Relaxed structures from a DFT study of these cases:
- an O vacancy with added 2 H near the interface of amorphous SiO2 on amorphous InGaZnO4
- an O vacancy near the interface of amorphous SiO2 on amorphous InGaZnO4

They can include metastable forms and reference structures, such as a clean host or a free molecule. Learned potentials proposed many of the starting structures, and made any amorphous part.

A periodic cell (Ga20H2In20O149Si35Zn20, charge +4), relaxed in r2SCAN:
246
Lattice="11 0 0 0 11 0 0 0 26.3236" pbc="T T T"
Si 9.342 10.069 0.106
O 7.673 10.02 0.216
O 6.715 1.86 0.347
Zn 8.739 2.106 0.445
O 4.564 10.269 0.419
Zn 0.496 5.711 0.468
O 9.869 0.54 0.603
O 4.604 3.635 0.645
O 1.582 7.388 0.554
Ga 6.237 0.135 0.692
O 1.922 2.436 0.739
O 1.804 10.316 0.783
In 5.379 5.752 0.897
O 9.601 5.952 1.009
O 6.698 7.406 1.13
O 10.031 9.009 1.137
In 0.756 0.889 1.634
Ga 0.878 8.681 1.848
In 8.682 7.513 1.897
O 9.098 3.228 1.99
Zn 2.917 3.652 2.008
O 1.07 4.758 2.198
O 6.158 0.033 2.506
Zn 4.541 9.581 2.496
O 4.287 5.486 2.649
Ga 10.639 3.723 2.824
O 2.527 8.607 2.816
O 10.801 7.554 3.122
Zn 7.921 2.524 3.244
O 0.52 10.326 3.242
O 3.557 0.051 3.319
O 0.363 2.092 3.279
O 6.129 3.016 3.285
Zn 3.541 7.098 3.491
O 8.139 8.663 3.588
O 3.377 2.895 3.752
Ga 5.52 4.664 3.777
Zn 0.728 6 3.762
Zn 7.499 10.447 3.777
In 5.004 1.386 3.857
O 7.05 5.748 3.881
O 5.01 8.317 3.988
Ga 2.211 10.091 4.052
O 8.52 1.042 4.358
O 10.259 4.649 4.472
Zn 6.692 7.573 4.582
In 10.705 0.72 4.753
O 2.3 6.343 4.843
In 9.869 8.376 4.815
O 6.01 10.74 5.128
Ga 2.726 2.268 5.342
O 1.806 0.669 5.443
In 8.358 5.223 5.433
O 4.793 4.972 5.465
O 2.566 9.161 5.634
Zn 4.727 9.223 5.756
O 7.231 3.473 5.89
O 10.017 10.079 5.939
H 6.31 0.051 6.003
O 4.611 2.123 6.017
O 8.328 7.305 5.953
Ga 3.068 5.168 6.059
O 0.101 7.158 6.114
O 10.299 2.066 6.329
O 1.942 3.707 6.306
Zn 10.941 3.883 6.264
In 8.226 1.729 6.385
Ga 1.866 7.649 6.404
Ga 5.577 3.853 6.727
O 5.934 7.947 6.763
O 9.489 4.961 7.258
O 3.06 6.511 7.351
O 4.267 10.213 7.417
In 2.13 10.588 7.378
O 6.663 0.885 7.488
Ga 4.717 1.019 7.609
Ga 7.548 8.112 7.617
Ga 10.248 6.64 7.676
O 6.584 5.211 7.784
Zn 10.441 9.574 7.786
O 2.899 1.467 7.923
Zn 5.071 6.6 7.936
O 4.13 4.055 7.972
O 1.428 8.634 8.076
O 9.288 8.104 8.326
Zn 10.51 1.763 8.39
O 8.625 2.393 8.434
Ga 2.488 3.152 8.43
O 0.376 0.085 8.451
Ga 7.945 4.18 8.627
O 0.648 3.332 8.746
O 0.519 6.133 8.903
Ga 6.976 1.398 9.304
O 6.971 8.898 9.301
In 4.88 9.63 9.437
O 5.129 0.786 9.532
In 2.346 7.087 9.459
O 4.399 7.639 9.478
O 6.638 3.26 9.759
Ga 10.846 4.635 9.772
Zn 4.863 4.012 9.89
O 9.005 4.977 9.941
O 2.915 10.25 10.103
O 3.153 3.013 10.235
H 6.61 7.313 10.24
Zn 1.056 9.743 10.198
O 3.602 5.55 10.595
O 7.813 0.591 10.695
O 6.484 6.515 10.805
In 8.408 9.5 10.807
O 10.338 10.283 10.788
In 3.241 1.08 10.936
O 1.558 8.066 11.229
O 9.827 2.511 11.387
O 0.629 4.94 11.393
Ga 8.143 5.809 11.412
Ga 4.729 6.71 11.534
Zn 2.472 4.242 11.573
O 9.143 7.304 11.677
Ga 10.584 0.852 11.79
In 7.788 2.514 11.816
O 1.327 1.437 11.912
O 5.76 2.249 12.18
O 4.652 8.473 12.168
In 0.238 6.87 12.408
O 7.547 4.511 12.516
Zn 10.694 3.771 12.681
O 7.584 9.399 12.712
O 3.674 0.914 12.99
O 4.594 5.614 13.139
In 2.728 8.768 13.131
O 9.944 10.977 13.356
Si 5.173 1.406 13.458
O 2.49 4.036 13.48
O 2.204 6.718 13.485
O 10.21 5.458 13.615
Zn 8.605 7.939 13.6
Ga 5.784 9.131 13.594
O 5.994 0.021 13.743
O 10.519 8.361 13.733
Zn 7.957 0.092 13.762
O 1.409 10.206 13.84
In 1.922 1.773 13.972
O 8.248 2.021 13.962
In 6.048 4.155 13.999
Si 3.142 5.463 13.985
O 10.894 2.549 14.128
Si 10.858 9.878 14.183
O 6.76 7.753 14.432
O 5.151 2.462 14.657
O 4.142 9.102 14.68
Si 9.487 2.475 14.961
Si 9.803 5.403 15.198
O 8.731 6.621 15.446
O 9.105 3.971 15.464
O 3.486 5.553 15.542
O 6.429 5.299 15.566
Si 7.083 6.726 15.684
O 10.332 10.002 15.706
O 2.271 1.925 15.905
O 0.118 5.588 16.095
O 9.702 1.498 16.213
Si 4.09 9.618 16.254
O 5.396 10.541 16.386
O 7.898 10.704 16.535
O 2.751 10.432 16.6
Si 9.496 10.968 16.704
O 4.453 3.648 17.048
Si 3.651 5.03 17.082
O 6.695 7.392 17.09
Si 2.511 0.962 17.156
O 4.249 8.386 17.258
Si 6.535 0.12 17.357
O 6.34 1.722 17.485
Si 0.62 5.447 17.629
O 2.141 4.892 17.664
Si 4.984 2.471 18.002
O 4.55 6.004 18.019
Si 5.326 7.415 17.977
O 1.235 1.009 18.133
O 3.801 1.369 18.064
O 9.969 10.714 18.207
O 0.573 6.933 18.273
O 10.606 4.479 18.438
O 6.496 10.457 18.833
Si 10.952 0.713 19.039
O 10.051 2.03 19.288
O 5.809 7.977 19.424
O 5.334 3.103 19.454
Si 10.345 3.542 19.733
Si 1.094 7.347 19.738
O 2.585 7.984 19.657
Si 5.866 9.516 19.985
O 4.32 9.858 20.337
O 0.409 0.061 20.429
O 3.132 4.191 20.424
O 0.126 8.437 20.44
O 0.674 3.477 20.649
O 9.099 4.097 20.637
Si 4.689 3.891 20.687
O 1.17 6.026 20.664
Si 3.306 8.736 20.902
O 5.376 5.342 20.965
Si 1.732 4.585 21.101
Si 0.617 9.73 21.296
O 6.654 9.68 21.386
O 2.157 9.496 21.749
O 4.034 7.598 21.819
O 4.851 3.003 22.034
Si 8.779 3.952 22.208
Si 5.027 6.374 22.157
O 7.458 3.078 22.512
O 6.438 7 22.625
O 1.899 4.631 22.713
O 10.779 9.894 22.653
O 6.017 0.846 22.846
O 10.113 3.367 22.926
O 8.898 8.074 22.884
Si 6.687 10.381 22.855
Si 6.034 2.442 22.963
O 8.563 5.407 22.961
Si 7.907 6.864 23.234
O 8.267 10.626 23.171
O 4.362 5.5 23.393
Si 9.423 9.533 23.386
Si 2.9 4.994 23.904
O 5.997 9.526 24.049
O 5.688 2.863 24.506
Si 10.537 3.363 24.479
O 0.685 2.252 24.768
O 2.335 6.279 24.751
O 2.915 3.65 24.854
O 7.718 6.888 24.872
O 9.764 9.556 24.978
O 10.873 4.829 25.139
O 2.834 9.04 25.15
O 9.088 3.091 25.222
O 2.94 0.864 25.253
Si 2.172 2.323 25.435
In 6.274 8.316 25.607
In 8.707 5.179 25.658
Si 2.764 7.505 25.715
Si 3.032 10.415 26.009
Si 5.877 3.171 26.066
O 4.332 7.232 26.169
O 6.823 4.504 26.295

A periodic cell (Ga20H2In20O149Si35Zn20), relaxed in r2SCAN:
246
Lattice="11 0 0 0 11 0 0 0 26.3236" pbc="T T T"
Si 9.32 10.055 0.105
O 4.749 10.295 0.051
O 7.628 9.974 0.17
O 9.806 0.521 0.419
O 6.744 1.886 0.395
Zn 8.876 2.116 0.51
O 1.532 7.467 0.49
O 4.644 3.719 0.56
Zn 0.449 5.763 0.563
Ga 6.279 0.153 0.725
O 2.127 2.499 0.701
O 2.1 10.426 0.8
In 5.388 5.793 0.922
O 9.548 6.014 0.964
O 6.615 7.479 1.138
O 9.982 9.013 1.184
Zn 2.995 3.861 1.946
In 8.602 7.534 1.888
Ga 0.887 8.68 1.895
O 9.096 3.229 2.074
In 1.882 0.988 2.177
O 1.071 4.714 2.172
O 6.048 10.795 2.495
O 4.268 5.391 2.664
Zn 4.611 9.36 2.656
Ga 10.714 3.572 2.833
O 2.685 8.429 2.813
O 10.942 7.434 3.072
O 6.008 2.84 3.155
O 0.697 10.2 3.156
Zn 7.858 2.445 3.267
O 3.503 10.907 3.323
O 0.463 1.986 3.362
O 3.135 2.512 3.414
Zn 3.659 6.98 3.725
O 8.124 8.53 3.66
Ga 5.536 4.505 3.765
O 6.991 5.641 3.838
Zn 7.43 10.297 3.827
Zn 0.797 5.872 3.867
In 5.022 1.208 3.993
Ga 2.244 9.809 4.125
O 8.543 0.872 4.164
O 5.113 8.241 4.244
O 10.375 4.476 4.482
In 10.601 0.548 4.657
Zn 6.817 7.396 4.825
In 9.929 8.149 4.754
O 2.397 6.126 4.949
Ga 2.479 2.163 5.117
In 8.409 4.904 5.246
O 6.248 10.94 5.309
O 1.678 0.507 5.405
O 4.739 4.576 5.432
O 7.219 3.211 5.635
O 2.641 9.001 5.698
O 8.591 6.894 5.843
O 10.236 9.841 5.828
O 4.176 1.815 5.88
Zn 5.071 9.362 5.928
O 0.183 7.012 6.094
In 7.867 1.288 6.29
O 10.021 1.78 6.329
O 1.797 3.512 6.253
Zn 10.797 3.573 6.329
Ga 3.111 4.909 6.262
Ga 1.93 7.468 6.437
Ga 5.631 3.551 6.738
O 6.22 7.966 6.875
O 9.353 4.698 7.272
In 2.044 10.471 7.257
O 3.177 6.412 7.405
Ga 9.962 6.508 7.434
H 7.875 10.299 7.396
Ga 4.47 0.975 7.619
O 6.084 1.841 7.616
O 4.271 10.133 7.571
Zn 10.478 9.354 7.692
O 3.907 3.856 7.844
O 6.423 4.949 7.79
Zn 5.217 6.638 7.942
Ga 7.548 8.773 7.874
O 1.482 8.557 8.088
O 2.728 1.222 8.241
Zn 10.289 1.541 8.35
O 9.212 8.027 8.284
O 8.412 2.174 8.449
Ga 2.301 2.987 8.422
O 0.305 10.904 8.478
Ga 7.917 4.059 8.59
O 0.468 3.157 8.743
O 0.394 6.05 8.687
Ga 6.755 1.535 9.435
In 2.257 6.951 9.391
O 4.36 7.626 9.499
O 6.899 8.977 9.638
O 5.024 0.713 9.715
Zn 4.776 4.078 9.712
Ga 10.779 4.625 9.661
In 4.767 9.618 9.746
O 8.941 4.906 9.934
O 6.592 3.363 9.964
Zn 0.964 9.737 10.094
O 3.079 3.043 10.21
H 6.678 7.428 10.274
O 3.574 5.536 10.569
O 6.5 6.55 10.722
O 7.645 0.712 10.833
O 2.846 10.14 10.763
In 8.383 9.704 10.949
O 10.331 10.388 10.917
In 3.162 1.152 10.981
O 1.41 8.016 11.076
O 0.564 4.982 11.309
Ga 8.118 5.825 11.351
Ga 4.732 6.754 11.394
O 9.772 2.539 11.461
Zn 2.394 4.273 11.53
O 9.103 7.312 11.727
Ga 10.597 0.939 11.9
In 7.745 2.638 11.85
O 1.294 1.644 12.002
O 4.759 8.542 12.056
O 5.723 2.492 12.387
In 0.198 6.925 12.382
Zn 10.651 3.835 12.632
O 7.597 4.623 12.609
In 2.714 8.99 12.758
O 7.611 9.487 12.866
O 3.62 1.072 13.068
O 4.585 5.732 13.102
O 2.219 6.886 13.399
O 9.934 0.072 13.47
O 2.466 4.181 13.468
Ga 5.776 9.196 13.548
Si 5.114 1.514 13.564
O 10.258 5.496 13.647
Zn 8.574 7.932 13.593
O 5.955 0.124 13.701
Zn 7.926 0.198 13.847
O 10.476 8.412 13.758
O 1.394 10.234 13.795
In 5.949 4.199 13.929
Si 3.126 5.631 13.917
In 1.929 2.011 14.023
O 8.223 2.111 14.051
O 10.875 2.685 14.171
Si 10.868 9.918 14.196
O 6.661 7.75 14.401
O 4.093 9.208 14.534
O 5.071 2.516 14.806
Si 9.481 2.562 15.003
Si 9.785 5.464 15.194
O 8.675 6.658 15.405
O 6.381 5.291 15.548
O 3.439 5.649 15.503
O 9.113 4.045 15.559
Si 7.019 6.728 15.624
O 10.409 10.052 15.76
O 2.108 2.018 16.004
O 0.071 5.714 16.122
Si 4.066 9.684 16.102
O 9.732 1.57 16.252
O 5.393 10.585 16.293
O 7.911 10.78 16.45
O 2.755 10.514 16.523
Si 9.517 0.028 16.684
Si 3.607 5.117 17.032
O 6.671 7.405 17.046
O 4.399 3.734 17.076
O 4.234 8.45 17.116
Si 6.527 0.184 17.249
Si 2.476 0.996 17.165
O 6.323 1.782 17.397
O 2.106 4.964 17.643
Si 0.593 5.534 17.63
Si 4.973 2.522 17.949
Si 5.284 7.495 17.887
O 3.798 1.411 18.028
O 4.481 6.104 17.982
O 1.27 0.909 18.24
O 9.904 10.774 18.22
O 0.576 7.021 18.278
O 10.59 4.569 18.464
O 6.499 10.526 18.727
Si 10.917 0.721 19.073
O 10.079 2.09 19.276
O 5.763 8.072 19.331
O 5.378 3.088 19.419
O 2.616 8.128 19.596
Si 10.344 3.603 19.738
Si 1.169 7.404 19.718
Si 5.896 9.599 19.903
O 4.371 9.967 20.329
O 3.135 4.017 20.402
O 0.263 0.06 20.496
O 0.181 8.422 20.494
O 1.362 6.048 20.565
O 0.666 3.538 20.652
Si 4.713 3.852 20.662
O 9.113 4.144 20.664
O 5.276 5.362 20.863
Si 3.347 8.84 20.863
Si 1.792 4.585 21.07
O 6.76 9.765 21.248
Si 0.62 9.741 21.343
O 4.052 7.662 21.743
O 2.197 9.607 21.702
O 4.954 3.007 22.019
Si 5.021 6.408 22.071
Si 8.822 3.974 22.249
O 6.483 6.969 22.418
O 7.537 3.039 22.496
O 1.942 4.699 22.667
O 10.847 9.804 22.739
O 6.091 0.829 22.838
O 8.906 8.034 22.833
Si 6.771 10.362 22.775
Si 6.114 2.426 22.978
O 10.168 3.425 22.952
O 8.539 5.408 23.007
O 8.35 10.601 23.108
Si 7.857 6.881 23.22
O 4.383 5.561 23.327
Si 9.445 9.461 23.418
O 6.09 9.371 23.83
Si 2.927 5.054 23.883
O 5.789 2.868 24.505
Si 10.575 3.427 24.526
O 2.35 6.346 24.687
O 0.742 2.337 24.768
O 2.97 3.693 24.778
O 7.581 6.918 24.826
O 9.698 9.383 25.002
O 2.991 0.915 25.11
O 10.906 4.907 25.143
O 2.826 9.081 25.062
O 9.128 3.146 25.252
Si 2.241 2.361 25.408
In 8.703 5.241 25.615
In 6.173 8.447 25.628
Si 2.738 7.566 25.687
Si 3.147 10.469 25.885
Si 5.952 3.199 26.081
O 4.29 7.265 26.163
O 6.872 4.543 26.301

A periodic cell (Ga20H2In20O149Si35Zn20), relaxed in r2SCAN:
246
Lattice="11 0 0 0 11 0 0 0 26.3236" pbc="T T T"
Si 9.33 10.024 0.119
O 4.762 10.267 0.071
O 7.636 9.933 0.172
O 9.803 0.493 0.432
O 6.755 1.849 0.388
Zn 8.882 2.093 0.529
O 1.549 7.439 0.493
O 4.659 3.682 0.558
Zn 0.453 5.74 0.582
Ga 6.301 0.119 0.745
O 2.156 2.467 0.717
O 2.112 10.396 0.818
In 5.392 5.758 0.906
O 9.547 5.991 0.97
O 6.59 7.465 1.154
O 9.987 8.986 1.208
In 8.582 7.51 1.876
Ga 0.933 8.65 1.899
Zn 3.027 3.822 1.963
O 9.101 3.193 2.102
In 1.932 0.961 2.203
O 1.094 4.668 2.168
O 6.106 10.744 2.517
O 4.317 5.344 2.669
Zn 4.68 9.306 2.677
Ga 10.735 3.527 2.832
O 2.759 8.392 2.808
O 0.019 7.386 3.063
O 6.035 2.786 3.151
O 0.751 10.143 3.185
O 0.47 1.931 3.349
Zn 7.891 2.386 3.316
O 3.562 10.873 3.33
O 3.158 2.476 3.441
Zn 3.726 6.937 3.726
O 8.146 8.444 3.697
Ga 5.577 4.453 3.773
O 7.025 5.603 3.9
Zn 0.87 5.819 3.86
Zn 7.468 10.224 3.868
In 5.083 1.151 4.03
Ga 2.316 9.76 4.125
O 8.588 0.798 4.188
O 5.167 8.193 4.289
O 10.415 4.438 4.481
In 10.653 0.485 4.662
In 9.975 8.078 4.723
O 2.47 6.081 4.937
Zn 6.848 7.337 4.907
Ga 2.551 2.129 5.16
In 8.436 4.836 5.276
O 6.292 10.862 5.349
O 1.73 0.474 5.422
O 4.78 4.506 5.437
O 7.26 3.118 5.599
O 2.735 8.969 5.704
O 10.255 9.761 5.822
O 4.24 1.774 5.914
O 8.68 6.839 5.929
Zn 5.064 9.282 5.98
O 0.247 6.97 6.055
In 7.926 1.236 6.308
O 10.087 1.709 6.34
O 1.874 3.478 6.299
Zn 10.88 3.488 6.269
Ga 3.187 4.897 6.302
Ga 1.992 7.429 6.411
Ga 5.682 3.5 6.748
O 6.289 7.918 6.967
O 9.449 4.567 7.233
Ga 10.045 6.363 7.342
H 8.125 10.242 7.279
In 2.125 10.455 7.276
O 3.061 6.334 7.455
O 6.157 1.782 7.637
Zn 10.608 9.307 7.642
O 4.311 10.125 7.61
Ga 4.516 0.967 7.68
O 6.602 4.887 7.691
O 4.022 3.836 7.889
Ga 7.519 8.902 7.881
O 1.481 8.537 8.029
O 2.763 1.229 8.266
Zn 10.374 1.529 8.366
Zn 5.657 6.59 8.366
O 9.234 7.958 8.367
O 8.476 2.084 8.474
Ga 2.375 3.005 8.453
O 0.361 10.873 8.484
Ga 7.982 3.959 8.584
O 0.312 6.086 8.738
O 0.534 3.153 8.8
H 9.328 7.744 9.319
In 2.252 6.965 9.369
Ga 6.777 1.5 9.482
O 4.335 7.673 9.478
O 6.938 9.25 9.583
O 5.025 0.728 9.749
Ga 10.768 4.602 9.684
Zn 4.832 4.137 9.804
In 4.784 9.629 9.813
O 6.634 3.326 9.949
O 8.93 4.92 9.883
Zn 0.958 9.811 10.146
O 3.13 3.075 10.247
O 6.273 6.167 10.408
O 3.47 5.598 10.575
O 2.844 10.165 10.806
O 10.295 10.484 10.886
O 7.626 0.782 10.956
In 3.163 1.183 11.014
O 1.351 8.053 11.03
In 8.347 9.799 11.03
Ga 7.912 5.861 11.187
O 0.528 5.019 11.327
Ga 4.761 6.768 11.309
O 9.756 2.622 11.454
Zn 2.358 4.303 11.527
O 8.97 7.348 11.556
Ga 10.574 1.02 11.899
In 7.726 2.727 11.877
O 1.284 1.688 12.005
O 4.79 8.557 12.027
In 0.141 6.957 12.328
O 5.686 2.565 12.388
O 7.586 4.723 12.602
Zn 10.575 3.921 12.656
In 2.706 8.98 12.746
O 7.591 9.524 12.927
O 3.594 1.137 13.101
O 4.552 5.777 13.081
O 9.904 0.124 13.445
O 2.174 6.925 13.385
O 2.434 4.23 13.468
Zn 8.497 7.876 13.515
Ga 5.759 9.227 13.548
Si 5.096 1.578 13.572
O 5.924 0.178 13.691
O 10.206 5.583 13.655
O 10.371 8.444 13.652
O 1.347 10.193 13.749
Zn 7.891 0.258 13.872
In 5.92 4.275 13.912
Si 3.102 5.681 13.899
In 1.913 2.111 14.025
O 8.206 2.169 14.059
Si 10.812 9.928 14.137
O 10.851 2.744 14.165
O 6.619 7.721 14.35
O 4.082 9.229 14.52
O 5.072 2.578 14.815
Si 9.467 2.607 15.011
Si 9.755 5.52 15.21
O 8.643 6.705 15.435
O 3.419 5.689 15.488
O 9.107 4.088 15.575
O 6.369 5.31 15.569
Si 6.986 6.757 15.618
O 10.361 10.047 15.707
O 2.074 2.086 16.009
O 0.048 5.76 16.133
Si 4.041 9.723 16.085
O 9.73 1.583 16.233
O 5.386 10.594 16.287
O 7.896 10.806 16.442
O 2.738 10.579 16.469
Si 9.507 0.037 16.654
Si 3.588 5.147 17.015
O 6.607 7.481 17.009
Si 2.461 1.046 17.148
O 4.393 3.772 17.072
O 4.165 8.499 17.12
Si 6.512 0.205 17.245
O 6.313 1.804 17.379
O 2.09 4.973 17.626
Si 0.58 5.547 17.633
Si 4.968 2.553 17.931
Si 5.232 7.543 17.87
O 3.791 1.444 18.007
O 4.448 6.144 17.966
O 1.27 0.93 18.236
O 9.915 10.774 18.184
O 0.575 7.023 18.304
O 10.583 4.569 18.464
O 6.479 10.556 18.729
Si 10.913 0.718 19.057
O 10.068 2.083 19.271
O 5.732 8.101 19.316
O 5.386 3.106 19.404
O 2.618 8.13 19.622
Si 10.341 3.596 19.735
Si 1.178 7.394 19.742
Si 5.884 9.62 19.904
O 3.136 3.985 20.402
O 4.363 9.986 20.353
O 0.254 0.039 20.474
O 0.184 8.4 20.526
O 0.665 3.524 20.643
O 1.384 6.033 20.577
Si 4.718 3.853 20.655
O 9.121 4.137 20.677
O 5.249 5.375 20.853
Si 3.346 8.851 20.886
Si 1.798 4.561 21.072
O 6.762 9.759 21.244
Si 0.612 9.738 21.349
O 2.189 9.616 21.718
O 4.062 7.678 21.766
O 4.982 3.01 22.008
Si 5.016 6.407 22.077
Si 8.838 3.956 22.262
O 6.49 6.942 22.423
O 7.56 3.011 22.505
O 1.946 4.659 22.669
O 10.831 9.816 22.738
O 6.087 0.815 22.834
O 8.91 8.015 22.848
Si 6.762 10.344 22.778
Si 6.127 2.412 22.974
O 10.185 3.408 22.966
O 8.547 5.386 23.029
O 8.336 10.576 23.136
Si 7.86 6.862 23.233
O 4.38 5.548 23.325
Si 9.443 9.445 23.433
O 6.07 9.351 23.825
Si 2.928 5.031 23.883
O 5.799 2.852 24.501
Si 10.59 3.401 24.541
O 2.342 6.329 24.675
O 0.759 2.313 24.787
O 2.979 3.676 24.789
O 7.578 6.899 24.839
O 9.716 9.358 25.013
O 3.007 0.889 25.126
O 2.837 9.06 25.072
O 10.917 4.883 25.157
O 9.144 3.116 25.266
Si 2.259 2.337 25.423
In 8.714 5.215 25.613
In 6.164 8.429 25.626
Si 2.745 7.538 25.68
Si 3.161 10.443 25.902
Si 5.967 3.165 26.08
O 4.298 7.225 26.142
O 6.887 4.511 26.304

A periodic cell (Ga20H2In20O149Si35Zn20, charge +4), relaxed in r2SCAN:
246
Lattice="11 0 0 0 11 0 0 0 26.3236" pbc="T T T"
Si 9.431 10.025 0.088
O 7.767 9.969 0.244
O 6.808 1.792 0.356
Zn 8.835 2.017 0.367
Zn 0.585 5.624 0.449
O 4.669 10.169 0.393
O 1.68 7.294 0.547
O 9.988 0.483 0.572
Ga 6.322 0.066 0.722
O 2.032 2.36 0.726
O 4.738 3.554 0.709
O 1.905 10.226 0.749
O 9.676 5.845 0.933
In 5.538 5.666 1.053
O 10.167 8.956 1.076
O 6.787 7.365 1.164
In 0.877 0.8 1.629
In 8.829 7.471 1.753
Ga 0.97 8.585 1.815
O 9.139 3.102 1.944
Zn 2.965 3.636 1.989
O 1.119 4.671 2.189
Zn 4.523 9.503 2.462
O 6.176 10.954 2.528
O 4.215 5.356 2.653
Ga 10.686 3.618 2.756
O 2.589 8.531 2.808
O 10.88 7.433 3.041
Zn 7.939 2.367 3.13
O 3.517 0.031 3.22
O 0.559 10.252 3.211
O 0.43 2.008 3.264
O 8.217 8.65 3.406
Zn 3.559 7.002 3.539
O 6.227 2.82 3.642
O 6.863 5.476 3.652
O 3.532 2.897 3.778
Zn 0.782 5.891 3.815
Zn 7.492 10.356 3.828
In 5.008 1.214 3.932
Ga 5.277 4.389 3.873
O 5.037 8.249 3.943
Ga 2.235 10.033 4.025
Zn 6.728 7.406 4.062
O 8.502 0.964 4.389
O 10.239 4.51 4.371
In 10.694 0.651 4.734
In 9.89 8.276 4.694
O 2.371 6.228 4.897
In 8.288 4.985 5.132
O 5.97 10.649 5.173
Ga 2.703 2.282 5.319
O 1.824 0.653 5.426
O 8.248 7.054 5.476
O 4.818 4.793 5.621
O 2.628 9.123 5.588
Zn 4.743 9.127 5.836
O 10.107 9.945 5.845
O 0.113 7.033 5.968
H 6.257 10.943 6.07
O 4.498 1.992 6.176
O 1.846 3.667 6.215
Zn 10.892 3.747 6.212
O 7.243 3.53 6.304
Ga 3.1 5.104 6.287
Ga 1.865 7.608 6.322
In 8.161 1.63 6.428
O 10.246 1.932 6.36
Ga 5.415 3.57 6.947
O 5.957 8.138 6.929
O 9.457 4.875 7.066
Ga 7.561 7.391 7.195
In 2.031 10.548 7.315
O 3.084 6.629 7.369
O 6.597 0.732 7.509
Ga 10.294 6.49 7.548
O 4.104 10.094 7.61
Zn 10.345 9.403 7.721
Ga 4.616 0.859 7.761
O 6.847 5.787 7.84
O 3.822 4.174 7.921
O 1.299 8.566 7.949
Zn 5.047 6.821 8.038
O 9.155 7.887 8.018
O 2.792 1.365 8.18
Ga 7.918 4.228 8.27
Zn 10.431 1.639 8.484
O 8.576 2.323 8.482
O 0.281 10.922 8.465
Ga 2.404 3.099 8.583
O 6.189 3.29 8.795
O 0.474 5.957 8.81
O 0.563 3.203 8.866
Ga 6.913 1.482 9.252
In 2.194 7.095 9.412
O 5.071 0.776 9.642
O 4.279 7.718 9.575
Ga 10.681 4.551 9.799
O 8.836 4.858 9.814
In 4.776 9.669 9.823
Zn 4.841 4.346 9.915
O 6.896 9.098 9.874
H 6.886 8.133 9.966
Zn 0.943 9.886 10.224
O 3.226 3.151 10.304
O 3.295 5.71 10.633
O 6.088 5.853 10.648
O 7.662 0.792 10.759
O 2.855 10.233 10.751
O 10.296 10.581 10.882
In 3.222 1.238 11.034
O 1.299 8.123 11.063
Ga 7.866 5.739 11.218
In 8.402 9.828 11.169
O 0.443 5.02 11.395
Ga 4.661 6.76 11.425
O 9.771 2.619 11.481
Zn 2.289 4.327 11.57
O 8.85 7.238 11.661
Ga 10.643 1.057 11.995
O 1.335 1.758 11.984
O 5.704 2.425 12.146
In 7.796 2.456 12.082
O 4.751 8.564 12.071
In 0.129 6.959 12.377
O 7.647 4.514 12.587
Zn 10.488 3.949 12.753
In 2.718 8.997 12.838
O 7.622 9.529 13.04
O 3.612 1.126 13.09
O 4.514 5.766 13.121
O 9.873 0.113 13.441
O 2.164 6.938 13.402
Si 5.137 1.578 13.459
O 2.385 4.25 13.497
Zn 8.485 7.814 13.574
O 10.359 8.462 13.625
Ga 5.765 9.213 13.596
O 5.943 0.181 13.682
O 10.194 5.607 13.717
O 1.325 10.238 13.702
In 5.976 4.36 13.915
In 1.949 2.143 14.042
Si 3.069 5.683 13.957
Si 10.802 9.936 14.135
Zn 7.86 0.143 14.246
O 8.213 2.079 14.176
O 10.842 2.676 14.159
O 6.599 7.679 14.369
O 5.153 2.644 14.643
O 4.095 9.221 14.56
Si 9.498 2.581 15.084
Si 9.771 5.531 15.285
O 3.417 5.692 15.525
O 8.651 6.717 15.488
O 9.14 4.075 15.598
O 6.404 5.304 15.613
Si 6.99 6.764 15.677
O 10.378 10.039 15.707
O 2.172 2.127 16
Si 4.062 9.71 16.138
O 0.079 5.766 16.173
O 9.788 1.566 16.298
O 5.446 10.536 16.312
O 7.935 10.805 16.437
O 2.773 10.604 16.462
Si 9.565 0.015 16.705
O 4.444 3.747 17.036
Si 3.614 5.115 17.044
O 6.596 7.508 17.04
Si 2.501 1.069 17.147
O 4.15 8.492 17.179
Si 6.538 0.174 17.299
O 6.333 1.771 17.392
O 2.12 4.917 17.651
Si 0.619 5.513 17.672
Si 5.001 2.55 17.946
Si 5.226 7.53 17.919
O 3.818 1.445 18.032
O 4.473 6.113 17.992
O 1.264 0.974 18.169
O 9.957 10.732 18.225
O 0.625 6.967 18.375
O 10.606 4.521 18.456
O 6.529 10.523 18.781
Si 10.966 0.714 19.063
O 10.084 2.047 19.309
O 5.415 3.132 19.404
O 5.744 8.072 19.362
Si 10.38 3.565 19.737
O 2.664 8.041 19.706
Si 1.196 7.359 19.819
Si 5.893 9.589 19.95
O 3.196 4.11 20.415
O 4.37 9.958 20.376
O 0.413 0.054 20.452
O 0.213 8.421 20.539
O 0.722 3.501 20.629
Si 4.768 3.887 20.658
O 9.147 4.119 20.665
O 1.331 6.035 20.734
O 5.39 5.371 20.91
Si 3.39 8.803 20.943
Si 1.82 4.552 21.11
Si 0.688 9.75 21.341
O 6.718 9.688 21.339
O 4.139 7.658 21.845
O 2.236 9.559 21.79
O 4.983 3.006 22.005
Si 5.09 6.384 22.13
Si 8.867 3.917 22.234
O 7.566 3.02 22.54
O 6.534 6.947 22.584
O 1.997 4.531 22.724
O 10.852 9.906 22.698
Si 6.745 10.342 22.836
O 6.072 0.809 22.856
O 10.224 3.328 22.9
O 8.982 8.03 22.86
Si 6.123 2.407 22.963
O 8.64 5.353 23.05
O 8.326 10.587 23.142
Si 7.978 6.84 23.243
O 4.44 5.481 23.354
Si 9.48 9.498 23.37
Si 3.01 4.918 23.899
O 6.084 9.452 24.022
Si 10.661 3.297 24.449
O 5.779 2.823 24.512
O 0.809 2.186 24.738
O 2.443 6.185 24.764
O 3.053 3.57 24.852
O 7.776 6.879 24.878
O 9.799 9.494 24.96
O 10.989 4.758 25.111
O 2.965 8.93 25.146
O 3.048 0.779 25.238
O 9.201 3.019 25.173
Si 2.29 2.246 25.421
In 8.785 5.108 25.561
In 6.287 8.253 25.618
Si 2.882 7.399 25.733
Si 3.134 10.323 25.981
Si 5.978 3.119 26.075
O 4.439 7.112 26.223
O 6.926 4.45 26.295
